Relaxed structures: LiLaTe2

In LiLaTe2, every Te atom was replaced by S or Se. Each began in the structure of LiLaTe2, and the atoms and the lattice relaxed within its symmetry.

LiLaTe2 (R-3m), relaxed in HSE06 (VASP):
{"group": "R-3m", "cell": {"a": 4.54, "c": 21.18}, "sites": [["La", "3b", 0, 0, 0.5], ["Li", "3a", 0, 0, 0], ["Te", "6c", 0, 0, 0.2545]]}

LiLaTe2 (R-3m), relaxed in PBEsol+D3 (SIESTA):
{"group": "R-3m", "cell": {"a": 4.482, "c": 20.416}, "sites": [["La", "3b", 0, 0, 0.5], ["Li", "3a", 0, 0, 0], ["Te", "6c", 0, 0, 0.2565]]}

LiLaS2 (R-3m), unstable to distortion according to a learned potential, relaxed in r2SCAN (VASP):
{"group": "R-3m", "cell": {"a": 4.155, "c": 18.55}, "sites": [["La", "3b", 0, 0, 0.5], ["Li", "3a", 0, 0, 0], ["S", "6c", 0, 0, 0.2526]]}

LiLaS2 (R-3m), unstable to distortion according to a learned potential, relaxed in PBEsol+D3 (SIESTA):
{"group": "R-3m", "cell": {"a": 4.104, "c": 17.972}, "sites": [["La", "3b", 0, 0, 0.5], ["Li", "3a", 0, 0, 0], ["S", "6c", 0, 0, 0.2547]]}

LiLaSe2 (R-3m), relaxed in PBEsol+D3 (SIESTA):
{"group": "R-3m", "cell": {"a": 4.235, "c": 18.884}, "sites": [["La", "3b", 0, 0, 0.5], ["Li", "3a", 0, 0, 0], ["Se", "6c", 0, 0, 0.2556]]}
